Relaxed structures from a DFT study of the reaction Si-O + HCl → Si-Cl + H-O of one molecule with one Si-O bond in organosilicate glass (SiCOH) with one methyl group to three Si (modelled as Si30C10O55H30)

They can include metastable forms, forms that only their symmetry keeps from distorting, and reference structures, such as a clean host or a free molecule. Many lattices were held, and may come from another functional. Learned potentials proposed many of the starting structures, and made any amorphous part.

A cell of the film after the gas was taken out (10 C, 30 H, 55 O and 30 Si atoms), relaxed in r2SCAN+rVV10:
125
Lattice="11.9381 -0.1924 -0.2767 -0.1928 12.2302 -0.2485 -0.2786 -0.251 11.684" pbc="T T T"
Si 3.556 7.652 -0.186
C 9.115 9.709 -0.204
O 3.012 9.175 -0.068
O 5.802 3.084 0.04
O 1.284 11.121 0.011
O 3.351 4.131 0.091
O 0.764 4.558 0.155
O 2.4 6.598 0.198
H 0.085 1.546 0.308
Si 7.413 10.203 0.259
Si 4.238 2.799 0.353
Si 2.194 5.072 0.736
O 10.313 5.085 0.716
H 9.752 9.731 0.683
O 7.714 4.704 0.848
O 4.821 7.396 0.769
O 7.394 11.632 1.06
C 0.586 1.406 1.27
H 1.479 2.036 1.276
O 6.793 9.095 1.277
Si 0.851 11.894 1.363
H 11.705 7.68 1.606
H 9.435 2.193 1.665
Si 9.097 4.636 1.698
O 11.552 10.856 1.734
Si 5.766 8.022 1.898
O 4.129 2.473 1.962
H -0.077 1.775 2.058
H 1.408 8.428 2.265
C 9.416 2.98 2.427
O 2.048 11.867 2.493
O 6.464 1.429 2.565
C 2.216 5.021 2.575
O 6.589 6.827 2.574
O 5.26 11.274 2.634
Si 6.838 -0.131 2.653
C 0.39 8.33 2.66
H 2.084 3.998 2.942
O 8.956 5.732 2.9
Si 11.655 9.756 2.934
H 10.378 2.976 2.95
H 3.169 5.396 2.965
H 1.414 5.639 2.99
O 4.828 8.707 3.03
Si 5.231 2.314 3.123
H 8.638 2.716 3.15
H 0.434 7.649 3.519
O 10.14 9.593 3.475
O 5.857 3.743 3.566
Si 7.749 6.516 3.641
Si 4.828 10.154 3.733
O 7.589 11.853 3.704
Si 2.073 11.409 4.055
O 8.306 7.877 4.283
O 3.362 10.46 4.306
O 4.581 1.647 4.448
O 0.702 10.602 4.359
Si 9.375 8.984 4.749
O 7.1 5.649 4.846
O 5.941 10.19 4.923
Si 6.24 4.305 5.034
Si 7.292 11.089 5.101
H 10.162 5.24 5.204
O 2.403 0.46 5.298
O 8.559 10.175 5.476
O 10.459 8.358 5.749
Si 3.708 1.292 5.764
O 7.173 3.192 5.805
O 4.856 4.607 5.834
C 10.111 5.542 6.255
O 7.238 -0.09 6.546
H 9.058 5.654 6.53
O 0.686 7.099 6.47
O 3.266 2.637 6.551
Si 11.03 7.096 6.577
O 4.609 0.372 6.748
Si 3.707 4.154 6.897
H 10.525 4.725 6.859
O 2.38 5.081 6.857
H 7.408 9.021 7.294
Si 7.38 3.058 7.417
Si 1.855 6.512 7.426
Si 6.03 0.381 7.523
O 3.147 7.499 7.47
O 6.364 1.905 7.962
O 8.861 2.741 7.993
O 6.969 4.517 7.976
O 10.933 7.504 8.157
O 5.577 6.672 8.29
C 7.616 9.365 8.31
H 8.478 10.035 8.27
O 4.366 4.304 8.381
H 2.187 9.681 8.352
O 5.78 11.63 8.549
Si 4.327 7.672 8.57
O 4.821 9.194 8.576
Si 5.718 5.135 8.78
H 1.176 11.045 8.825
O 1.197 6.41 8.922
H 7.901 8.48 8.887
Si 6.096 10.101 9.036
C 2.017 10.416 9.143
H 2.902 11.051 9.204
H 8.69 0.161 9.526
H 10.438 0.45 9.479
Si 9.137 2.542 9.611
Si -0.038 7.218 9.646
C 9.499 0.772 9.942
H 3.652 1.383 9.943
O 3.741 7.175 9.979
O 10.343 3.515 10.09
O 11.084 6.039 10.342
O 7.78 2.975 10.397
O 6.04 5.002 10.354
O 0.421 8.515 10.486
O 6.149 10.109 10.658
H 9.289 10.122 10.738
Si 1.549 9.671 10.758
H 9.549 0.567 11.017
C 3.432 1.141 10.989
H 2.368 0.908 11.063
Si 10.967 4.619 11.099
H 8.85 8.44 11.076
H 4.003 0.242 11.251
Si 6.698 3.816 11.256

A cell of the film with the gas or its products, at a minimum along the reaction's path (10 C, 1 Cl, 31 H, 55 O and 30 Si atoms), relaxed in r2SCAN+rVV10:
127
Lattice="11.9512 -0.0943 0.067 -0.0942 12.1278 0.0674 0.0664 0.0679 11.9111" pbc="T T T"
Si 2.776 2.272 0.222
O 2.606 5.744 0.213
Si 9.527 11.688 0.255
O 2.973 10.531 0.431
C 7.835 11.047 0.549
O 8.926 3.517 0.629
O 3.501 0.947 0.81
Si 8.478 5.08 0.766
O 9.812 6.01 0.928
H 7.86 10.001 0.871
O 0.395 6.882 1.24
H 7.315 11.632 1.314
O 1.89 2.896 1.405
O 11.686 4.289 1.512
Si 2.708 11.723 1.492
O 10.452 11.544 1.599
O 1.105 12.003 1.553
Si 11.159 5.788 1.783
H 6.42 4.756 2.034
O 11.526 1.79 2.135
Si 11.761 0.197 2.247
Si 0.514 3.188 2.168
C 7.36 5.292 2.204
H 7.122 6.35 2.352
H 4.333 2.372 3.02
H 7.81 4.911 3.128
H 9.693 8.538 3.111
H 4.384 10.943 3.123
C 3.319 11.193 3.138
H 5.306 0.915 3.269
O 10.823 5.987 3.344
H 6.053 2.509 3.406
H 11.435 8.538 3.408
H 2.768 10.287 3.413
H 8.492 10.829 3.444
C 5.142 1.935 3.616
H 10.522 10.029 3.582
O 0.879 3.564 3.688
H 5.304 6.05 3.713
C 10.482 8.955 3.746
H 3.139 11.936 3.92
O 11.737 11.967 3.888
H 8.051 0.287 3.955
H 6.943 10.989 4.288
C 7.981 11.345 4.259
H 4.476 7.29 4.65
C 5.105 6.396 4.73
O 2.735 4.992 4.857
Si 10.661 5.642 4.915
O 10.863 1.946 5.135
Si 1.3 4.296 5.063
O 9.762 4.303 5.092
H 6.051 6.664 5.202
Si 11.473 0.453 5.274
Si 4.81 2.082 5.417
O 0.183 5.405 5.449
Si 10.202 8.549 5.517
Si 4.157 5.127 5.649
O 9.985 6.921 5.644
O 4.848 3.663 5.785
O 3.371 1.455 5.886
O 8.381 2.15 5.875
Si 9.81 2.903 5.911
Si 8.767 11.042 5.904
O 10.283 11.633 6.029
O 0.882 0.611 6.08
O 8.939 9.42 6.138
O 5.932 1.276 6.27
O 1.416 3.205 6.252
O 11.534 8.924 6.373
H 4.55 9.083 6.381
Si 1.947 1.715 6.603
Si 7.43 1.282 6.87
Cl 7.612 5.195 6.875
H 4.327 10.724 7.009
O 7.873 11.865 7.015
O 3.87 5.589 7.174
C 4.517 9.684 7.295
O 10.304 3.09 7.436
O 1.74 9.26 7.747
Si 0.13 9.135 7.81
H 5.504 9.636 7.766
H 6.921 4.7 7.86
O 1.417 5.918 8.133
O 2.071 1.59 8.213
O 7.447 2.005 8.31
Si 3.002 6.003 8.447
H 5.92 7.048 8.433
Si 3.209 9.083 8.429
O 11.437 10.318 8.629
O 11.635 7.742 8.735
H 4.997 0.825 8.816
Si 10.727 3.634 8.893
O 10.867 5.243 8.857
H 7.612 7.247 8.911
O 3.39 7.517 8.854
Si 0.143 6.345 9.049
H 4.135 2.283 9.296
O 0.223 3.147 9.255
C 6.598 7.084 9.287
Si 1.094 1.815 9.492
O 6.419 4.179 9.495
O 0.082 0.576 9.637
C 4.968 1.63 9.558
Si 6.563 2.527 9.581
O 3.33 5.008 9.68
O 3.252 9.907 9.834
H 6.317 7.942 9.909
O 9.638 3.212 9.992
Si 11.621 11.055 10.05
Si 6.53 5.595 10.355
H 4.768 1.173 10.53
O 0.582 6.315 10.608
O 1.961 1.962 10.836
O 0.876 10.478 10.814
O 7.415 2.211 10.93
O 10.278 10.942 10.934
Si 2.307 9.823 11.143
Si 3.775 5.016 11.24
Si 8.96 2.552 11.3
O 7.85 5.581 11.282
O 5.237 5.683 11.361
H 7.315 11.17 11.538
O 2.08 8.294 11.585
O 9.712 1.203 11.716
O 3.917 3.483 11.745
Si 1.447 6.85 11.864

A cell of the film after the reaction (10 C, 1 Cl, 31 H, 55 O and 30 Si atoms), relaxed in r2SCAN+rVV10:
127
Lattice="11.9512 -0.0943 0.067 -0.0942 12.1278 0.0674 0.0664 0.0679 11.9111" pbc="T T T"
Si 2.894 2.349 0.102
O 2.623 5.761 0.245
Si 9.475 11.794 0.172
O 2.966 10.636 0.284
O 8.744 3.748 0.383
C 7.87 10.969 0.495
Si 8.435 5.315 0.659
O 3.555 1.027 0.772
O 9.838 6.131 0.847
H 8.017 9.939 0.837
O 1.858 2.947 1.171
O 0.424 6.894 1.29
H 7.296 11.509 1.253
O 11.647 4.316 1.352
Si 2.728 11.794 1.389
O 1.128 12.083 1.446
O 10.475 11.616 1.455
Si 11.145 5.801 1.721
O 11.526 1.844 2.022
Si 0.523 3.236 1.994
H 6.401 4.993 1.973
Si 11.773 0.257 2.128
C 7.371 5.472 2.148
H 7.194 6.524 2.397
H 4.506 2.353 2.857
H 9.982 8.525 2.929
H 7.832 4.994 3.02
H 4.394 10.927 2.983
C 3.335 11.2 3.015
H 5.418 0.868 3.154
H 8.804 10.89 3.156
H 6.204 2.441 3.332
O 10.732 5.865 3.274
H 2.767 10.296 3.267
H 11.681 8.371 3.398
C 5.268 1.893 3.495
O 0.931 3.618 3.504
H 10.882 9.932 3.52
H 8.273 0.309 3.675
C 10.735 8.86 3.651
H 7.171 10.984 3.834
H 3.18 11.923 3.821
O 11.734 12.01 3.765
H 5.411 6.24 3.878
C 8.197 11.357 3.933
O 2.76 5.041 4.732
Si 1.33 4.311 4.906
Si 10.615 5.575 4.857
C 5.24 6.387 4.947
O 10.835 1.943 5.065
O 9.664 4.29 5.141
H 4.781 7.371 5.083
Si 11.478 0.456 5.168
Si 4.846 2.047 5.277
O 0.164 5.355 5.333
Si 10.252 8.484 5.384
H 6.211 6.391 5.453
O 4.869 3.632 5.625
Si 4.142 5.081 5.612
O 9.97 6.879 5.56
Si 8.816 10.982 5.627
O 3.381 1.425 5.666
O 8.94 9.363 5.84
O 8.379 2.118 5.95
Si 9.807 2.869 5.911
O 10.307 11.597 5.905
O 0.89 0.616 5.966
O 1.459 3.197 6.069
O 5.923 1.235 6.175
H 4.322 9.473 6.188
Si 1.99 1.713 6.436
O 11.479 8.879 6.364
O 7.81 11.686 6.695
Si 7.411 1.102 6.777
O 3.734 5.363 7.147
H 4.221 10.963 7.133
C 4.397 9.883 7.2
O 10.386 3.093 7.395
H 5.423 9.731 7.551
O 1.678 9.192 7.683
Si 0.07 9.117 7.794
O 2.169 1.615 8.037
O 1.403 6.011 8.162
O 7.442 1.497 8.329
Si 3.168 9.101 8.313
Si 3.002 6.015 8.4
Cl 6.592 5.917 8.614
O 3.517 7.536 8.621
O 11.434 10.349 8.577
H 5.509 3.796 8.717
O 11.554 7.76 8.765
Si 10.797 3.602 8.868
O 10.903 5.217 8.908
O 5.251 2.904 8.986
Si 0.127 6.382 9.092
O 0.306 3.12 9.197
H 4.494 0.255 9.375
Si 1.267 1.835 9.366
Si 6.348 1.826 9.506
O 0.324 0.555 9.598
O 3.333 5.126 9.703
O 3.156 9.859 9.754
H 5.912 11.531 9.765
C 5.426 0.298 9.948
O 9.672 3.125 9.898
Si 11.647 11.096 9.993
H 5.478 8.766 10.053
H 7.255 8.856 10.116
O 2.236 2.022 10.632
O 0.586 6.383 10.645
Si 6.48 6.587 10.567
C 6.367 8.413 10.578
O 7.255 2.414 10.73
O 0.773 10.37 10.813
O 10.248 11.178 10.786
H 5.164 0.249 11.007
Si 2.262 9.82 11.098
Si 8.791 2.663 11.163
Si 3.825 5.111 11.238
O 5.224 5.908 11.338
O 7.831 6.067 11.264
H 7.341 11.007 11.49
O 2.139 8.31 11.641
H 6.301 8.768 11.611
O 9.435 1.319 11.771
O 4.046 3.59 11.754
Si 1.473 6.875 11.905

A cell of the film with the gas or its products, at a minimum along the reaction's path (10 C, 1 Cl, 31 H, 55 O and 30 Si atoms), relaxed in r2SCAN+rVV10:
127
Lattice="12.0529 -0.1665 0.149 -0.1665 11.8521 0.194 0.1479 0.1981 12.4905" pbc="T T T"
O 10.368 0.036 0.2
O 3.789 9.082 0.519
C 8.335 9.436 0.542
O 4.236 1.079 0.636
H 2.986 3.911 0.577
H 9.414 9.575 0.612
Si 2.666 1.5 0.75
Si 8.721 5.331 0.727
H 7.859 10.305 1
O 6.665 2.003 1.123
O 5.659 7.28 1.05
H 8.058 8.559 1.133
H 1.388 3.532 1.248
H 10.215 7.216 1.219
C 2.446 3.25 1.264
O 9.322 2.097 1.418
Si 10.123 0.715 1.643
H 2.77 6.295 1.619
Si 5.467 1.062 1.658
O 7.911 4.268 1.664
Si 4.41 8.12 1.677
O 1.926 0.475 1.802
C 9.67 6.469 1.803
Si 7.903 2.689 1.916
O 5.866 11.409 2.08
H 2.836 3.419 2.273
O 11.502 1.02 2.435
H 10.399 5.874 2.363
C 3.155 6.98 2.38
H 9.036 6.989 2.528
O 9.037 11.553 2.678
H 2.311 7.541 2.793
Si 0.741 0.409 2.904
O 5.009 9.036 2.887
O 4.925 1.603 3.102
H 11.731 7.675 3.143
H 3.593 6.378 3.183
Si 5.748 10.378 3.336
O 0.129 10.737 3.43
O 7.742 2.344 3.477
O 7.244 10.062 3.882
Si 8.614 10.902 4.088
C 11.739 7.854 4.22
O 1.214 1.117 4.272
H 0.676 7.754 4.456
O 4.917 11.143 4.517
Si 4.937 0.894 4.564
Si 11.377 9.604 4.623
O 9.771 9.907 4.577
H 11.005 7.185 4.681
O 8.55 0.275 4.943
Si 7.772 1.7 4.943
O 3.627 1.295 5.369
O 6.226 1.446 5.41
H 1.799 3.886 5.515
H 6.629 8.164 5.527
Si 2.029 1.437 5.64
H 5.275 7.037 5.696
H 6.939 6.435 5.759
O 8.495 2.767 5.888
C 6.285 7.263 6.047
Cl 4.995 4.251 6.088
O 11.843 9.925 6.141
C 1.549 3.101 6.234
H 5.491 3.059 6.156
H 0.466 3.118 6.406
O 1.706 0.34 6.784
H 11.954 6.624 6.985
H 2.047 3.329 7.18
Si 8.929 3.177 7.381
O 9.709 4.59 7.364
H 0.727 5.405 7.573
Si 11.335 10.061 7.665
C 0.036 6.23 7.766
O 10.481 11.418 7.847
Si 6.344 7.591 7.851
O 3.202 10.304 7.921
O 9.898 2.017 7.979
O 10.403 8.803 8.034
O 8.095 0.066 8.249
O 7.774 8.317 8.159
O 5.163 8.632 8.239
Si 1.914 11.232 8.21
O 7.587 3.258 8.271
H 3.511 4.598 8.4
Si 9.643 0.496 8.479
Si 10.485 5.434 8.543
H 0.499 6.903 8.494
O 0.608 10.283 8.454
O 6.178 6.261 8.783
Si 9.19 8.187 8.912
Si 4.456 9.914 8.882
O 5.44 11.2 8.917
H 3.085 6.176 9.079
O 9.53 6.621 9.111
O 2.423 0.256 9.344
C 3.544 5.207 9.306
Si 6.763 11.82 9.589
Si 7.167 2.98 9.814
O 10.692 4.41 9.779
Si 5.279 5.429 9.86
O 6.642 1.458 9.964
O 9.859 0.418 10.082
H 2.942 4.711 10.075
O 5.983 3.994 10.175
O 9.112 9 10.311
O 3.941 9.553 10.368
H 1.275 8.012 10.634
O 0.226 0.308 10.658
O 8.481 3.201 10.742
Si 1.818 0.229 10.846
O 7.252 10.879 10.797
Si 9.998 3.701 11.045
Si 10.905 0.828 11.237
O 6.706 8.379 11.194
O 5.269 6.217 11.294
Si 7.901 9.485 11.305
O 10.958 2.437 11.378
H 2.478 6.993 11.45
C 1.903 7.921 11.527
O 2.249 1.506 11.729
Si 3.004 9.388 11.68
O 2.089 10.732 11.807
Si 6.386 7.07 12.087
O 9.936 4.74 12.276
O 7.768 6.255 12.275
H 1.237 7.841 12.393

A cell of the film with the gas or its products, at a minimum along the reaction's path (10 C, 1 Cl, 31 H, 55 O and 30 Si atoms), relaxed in r2SCAN+rVV10:
127
Lattice="12.0529 -0.1665 0.149 -0.1665 11.8521 0.194 0.1479 0.1981 12.4905" pbc="T T T"
O 10.437 0.043 0.254
O 3.862 9.166 0.492
C 8.299 9.47 0.548
H 2.972 3.942 0.633
H 9.377 9.63 0.6
O 4.241 1.13 0.722
Si 2.66 1.523 0.766
Si 8.724 5.356 0.776
H 7.816 10.34 0.996
O 5.593 7.268 1.112
O 6.657 2.078 1.201
H 1.325 3.536 1.156
H 10.197 7.282 1.18
H 8.047 8.6 1.16
C 2.383 3.269 1.266
O 9.322 2.086 1.44
Si 10.137 0.716 1.69
Si 5.479 1.111 1.727
H 2.684 6.417 1.667
Si 4.382 8.192 1.693
O 1.898 0.484 1.788
O 7.977 4.294 1.761
C 9.692 6.531 1.794
Si 7.935 2.713 1.982
O 5.89 11.468 2.151
H 2.672 3.45 2.307
H 10.457 5.956 2.327
C 2.994 7.199 2.366
O 11.494 1.039 2.515
H 9.078 7.044 2.541
H 2.136 7.854 2.549
O 9.043 11.543 2.703
Si 0.754 0.426 2.935
O 5.011 9.088 2.903
O 4.942 1.646 3.19
H 11.738 7.677 3.182
H 3.267 6.715 3.307
Si 5.756 10.414 3.388
O 7.785 2.337 3.534
H 4.969 3.409 3.497
O 0.152 10.755 3.476
Cl 5.071 4.635 3.923
O 7.245 10.081 3.939
Si 8.632 10.901 4.124
O 1.29 1.143 4.274
C 11.771 7.863 4.258
H 0.718 7.769 4.47
O 9.786 9.889 4.587
O 4.91 11.168 4.565
Si 4.979 0.914 4.665
H 11.049 7.193 4.737
Si 11.394 9.61 4.656
O 8.609 0.274 4.984
Si 7.819 1.695 5.004
O 3.67 1.344 5.454
O 6.286 1.431 5.467
H 6.408 7.833 5.451
H 1.933 3.915 5.553
Si 2.061 1.465 5.668
O 8.565 2.754 5.94
H 6.884 6.191 5.917
H 5.178 6.655 5.942
C 6.193 7.01 6.141
C 1.596 3.138 6.247
O 11.84 9.941 6.176
H 0.508 3.214 6.351
O 1.704 0.355 6.789
H 11.987 6.644 7.046
H 2.043 3.334 7.227
Si 8.963 3.186 7.434
O 9.752 4.595 7.399
H 0.758 5.431 7.645
Si 11.348 10.079 7.704
C 0.06 6.252 7.829
Si 6.349 7.559 7.881
O 3.215 10.317 7.896
O 10.52 11.448 7.905
O 9.918 2.038 8.077
O 7.788 8.3 8.1
O 10.406 8.831 8.08
O 5.184 8.637 8.218
Si 1.932 11.245 8.208
O 8.132 0.065 8.283
O 7.609 3.298 8.306
H 3.686 4.651 8.276
Si 9.67 0.506 8.546
O 0.635 10.289 8.476
Si 10.503 5.448 8.585
H 0.509 6.929 8.562
Si 4.48 9.932 8.845
O 6.224 6.291 8.902
Si 9.175 8.192 8.915
O 5.462 11.22 8.852
H 3.116 6.135 9.055
O 9.532 6.633 9.128
C 3.613 5.176 9.235
O 2.451 0.276 9.335
Si 6.763 11.824 9.581
Si 7.182 2.982 9.84
O 10.696 4.431 9.829
H 2.982 4.577 9.901
Si 5.298 5.422 9.92
O 6.648 1.46 9.964
O 9.87 0.403 10.152
O 6.001 3.989 10.231
O 9.04 8.99 10.316
O 3.98 9.598 10.341
H 1.389 7.997 10.607
O 0.26 0.357 10.669
Si 1.852 0.252 10.84
O 8.492 3.185 10.777
O 7.186 10.861 10.797
Si 9.998 3.71 11.086
Si 10.933 0.842 11.284
O 6.657 8.359 11.256
Si 7.843 9.477 11.322
O 10.965 2.452 11.423
O 5.228 6.187 11.363
H 2.589 7.013 11.473
C 1.993 7.931 11.519
O 2.316 1.519 11.722
Si 3.059 9.426 11.662
O 2.108 10.744 11.787
Si 6.339 7.054 12.158
O 9.919 4.756 12.309
O 7.723 6.242 12.352
H 1.304 7.852 12.366

A cell of the film with the gas or its products, at a minimum along the reaction's path (10 C, 1 Cl, 31 H, 55 O and 30 Si atoms), relaxed in r2SCAN+rVV10:
127
Lattice="12.0529 -0.1665 0.149 -0.1665 11.8521 0.194 0.1479 0.1981 12.4905" pbc="T T T"
O 10.087 0.166 0.211
H 2.385 3.881 0.543
Si 8.698 5.394 0.47
O 3.908 8.931 0.54
C 8.394 9.443 0.612
H 9.471 9.58 0.733
H 0.759 3.268 0.893
O 5.827 7.141 0.894
Si 2.453 1.491 1.005
O 7.597 4.325 1.019
H 8.096 8.531 1.135
H 7.891 10.284 1.095
C 1.812 3.203 1.185
O 6.587 1.938 1.329
O 9.211 2.334 1.339
O 4.024 1.434 1.37
Si 9.874 0.897 1.638
H 2.949 6.143 1.601
H 10.055 7.127 1.582
Si 4.612 7.944 1.629
Si 7.774 2.93 1.773
C 9.382 6.322 1.884
O 1.65 0.45 1.996
Si 5.432 1.05 2.004
O 5.591 11.315 2.039
H 1.906 3.555 2.218
O 11.26 1.126 2.429
C 3.415 6.766 2.37
H 9.941 5.633 2.527
H 8.568 6.741 2.482
O 8.855 0.046 2.557
O 5.304 8.82 2.82
H 2.622 7.299 2.906
Si 0.368 0.397 2.984
H 3.922 6.102 3.078
Si 5.598 10.307 3.326
O 7.809 3.152 3.369
O 11.689 10.566 3.509
O 5.447 1.333 3.61
H 9.496 8.222 3.611
H 11.092 7.568 4.013
O 7.04 10.407 4.091
Si 8.24 11.49 4.256
C 10.281 8.209 4.368
O 4.461 10.806 4.391
O 0.631 0.975 4.473
Si 4.606 0.5 4.747
O 3.157 1.183 4.714
Si 10.825 9.911 4.737
O 7.891 0.952 4.869
Si 7.725 2.57 4.86
O 9.498 10.839 5.027
H 1.482 3.793 5.332
H 9.86 7.761 5.276
H 6.756 8.269 5.429
Si 1.787 1.364 5.557
H 5.461 7.076 5.638
O 8.96 3.156 5.718
Cl 6.067 3.419 5.69
H 7.152 6.558 5.678
C 6.465 7.361 5.968
O 11.764 9.918 6.064
O 5.2 0.626 6.231
C 1.505 3.073 6.157
H 0.547 3.127 6.684
O 1.878 0.364 6.836
H 2.293 3.37 6.856
H 0.186 6.935 6.931
H 5.452 11.777 6.936
Si 9.315 3.33 7.279
O 10.137 4.708 7.407
Si 11.498 10.044 7.649
H 1.075 5.614 7.705
O 10.195 2.066 7.797
Si 6.525 7.629 7.78
C 0.35 6.414 7.88
O 10.821 11.474 7.933
O 3.439 10.424 8.021
O 10.529 8.851 8.101
O 8.406 0.088 8.203
O 7.965 3.357 8.168
H 3.931 4.324 8.206
O 7.956 8.293 8.189
O 5.328 8.629 8.253
O 0.845 10.139 8.316
Si 2.058 11.231 8.253
Si 9.935 0.597 8.426
Si 10.827 5.534 8.636
O 6.361 6.217 8.569
H 0.784 7.132 8.58
H 3.29 5.875 8.781
Si 4.695 9.94 8.932
O 5.778 11.158 8.873
Si 9.353 8.193 8.988
C 3.838 4.976 9.082
O 9.779 6.647 9.203
O 2.333 0.194 9.463
Si 7.07 11.873 9.539
Si 7.499 3.041 9.688
Si 5.516 5.397 9.688
O 6.912 1.536 9.804
H 3.247 4.445 9.835
O 11.059 4.45 9.825
O 10.126 0.623 10.029
O 6.332 4.056 10.096
H 1.693 7.821 10.383
O 9.237 9.011 10.379
O 4.193 9.655 10.431
O 8.797 3.212 10.644
O 7.548 11.03 10.82
O 5.432 6.308 11.041
O 0.282 0.216 11.087
Si 10.274 3.754 11.05
O 6.743 8.588 11.149
H 2.922 6.845 11.218
Si 1.715 11.915 11.213
C 2.262 7.712 11.312
Si 8.037 9.574 11.341
Si 10.982 0.891 11.361
O 11.198 2.497 11.513
Si 3.196 9.258 11.654
O 2.133 10.479 11.81
O 2.512 1.229 11.934
O 7.995 6.479 11.899
Si 6.522 7.157 11.874
H 1.543 7.517 12.115
O 10.087 4.855 12.213

A cell of the film after the reaction (10 C, 1 Cl, 31 H, 55 O and 30 Si atoms), relaxed in r2SCAN+rVV10:
127
Lattice="12.0529 -0.1665 0.149 -0.1665 11.8521 0.194 0.1479 0.1981 12.4905" pbc="T T T"
O 10.07 0.167 0.204
H 2.385 3.875 0.537
Si 8.705 5.397 0.467
O 3.918 8.93 0.538
C 8.376 9.45 0.606
H 9.45 9.593 0.735
H 0.758 3.265 0.892
O 5.845 7.152 0.896
Si 2.453 1.488 1.005
O 7.603 4.337 1.032
H 8.077 8.541 1.132
H 7.865 10.292 1.08
C 1.811 3.2 1.181
O 6.581 1.952 1.336
O 9.207 2.334 1.341
O 4.021 1.434 1.383
Si 9.864 0.894 1.635
H 2.957 6.149 1.598
H 10.063 7.147 1.553
Si 4.625 7.947 1.629
Si 7.774 2.937 1.78
C 9.393 6.343 1.866
O 1.647 0.444 1.989
Si 5.432 1.058 2.014
O 5.593 11.323 2.05
H 1.909 3.554 2.213
O 11.254 1.113 2.423
C 3.436 6.76 2.369
H 9.955 5.665 2.519
H 8.578 6.768 2.458
O 8.843 0.046 2.555
O 5.304 8.828 2.824
H 2.655 7.284 2.929
Si 0.364 0.386 2.977
H 3.956 6.084 3.056
Si 5.597 10.314 3.335
O 7.812 3.157 3.375
O 11.69 10.552 3.498
O 5.45 1.34 3.62
H 9.493 8.215 3.607
H 11.079 7.552 4.034
O 7.038 10.41 4.103
Si 8.239 11.492 4.258
C 10.27 8.205 4.372
O 4.458 10.813 4.398
O 0.629 0.962 4.467
O 3.155 1.188 4.71
Si 10.825 9.905 4.729
Si 4.605 0.507 4.753
O 7.899 0.955 4.872
Si 7.73 2.573 4.866
O 9.503 10.841 5.02
H 1.467 3.788 5.323
H 9.836 7.772 5.28
H 6.759 8.246 5.423
Si 1.781 1.361 5.551
H 5.465 7.054 5.639
O 8.969 3.158 5.72
Cl 6.075 3.425 5.699
H 7.155 6.537 5.689
C 6.468 7.343 5.969
C 1.492 3.07 6.148
O 11.765 9.909 6.057
O 5.201 0.643 6.234
H 0.533 3.121 6.675
O 1.877 0.364 6.833
H 2.278 3.37 6.848
H 0.192 6.931 6.937
H 5.401 11.795 6.981
Si 9.322 3.335 7.281
O 10.147 4.711 7.407
Si 11.496 10.043 7.641
H 1.088 5.625 7.729
O 10.198 2.068 7.802
Si 6.523 7.626 7.78
C 0.355 6.421 7.892
O 10.82 11.476 7.915
O 3.435 10.427 8.021
O 10.526 8.852 8.097
O 8.408 0.089 8.197
O 7.972 3.368 8.171
H 3.929 4.345 8.197
O 7.955 8.29 8.186
O 5.328 8.636 8.242
O 0.841 10.14 8.313
Si 2.052 11.232 8.252
Si 9.939 0.595 8.421
Si 10.831 5.536 8.641
O 6.352 6.222 8.581
H 0.777 7.15 8.588
H 3.273 5.869 8.824
Si 4.694 9.943 8.927
O 5.772 11.167 8.857
Si 9.352 8.193 8.986
C 3.834 4.968 9.093
O 9.78 6.649 9.205
O 2.323 0.194 9.463
Si 7.068 11.876 9.527
Si 7.501 3.043 9.687
Si 5.513 5.394 9.697
O 6.913 1.538 9.795
H 3.256 4.406 9.833
O 11.057 4.448 9.826
O 10.136 0.608 10.024
O 6.336 4.056 10.1
H 1.723 7.805 10.372
O 9.236 9.015 10.375
O 4.202 9.658 10.429
O 8.799 3.204 10.646
O 7.535 11.026 10.807
O 0.282 0.209 11.106
Si 10.275 3.748 11.051
O 5.428 6.3 11.055
O 6.744 8.577 11.135
H 2.934 6.839 11.24
Si 1.715 11.911 11.217
C 2.276 7.708 11.312
Si 8.03 9.574 11.332
Si 10.981 0.884 11.361
O 11.2 2.49 11.509
Si 3.206 9.257 11.653
O 2.139 10.474 11.811
O 2.521 1.224 11.934
O 7.997 6.47 11.89
Si 6.527 7.153 11.873
H 1.542 7.525 12.105
O 10.089 4.847 12.215
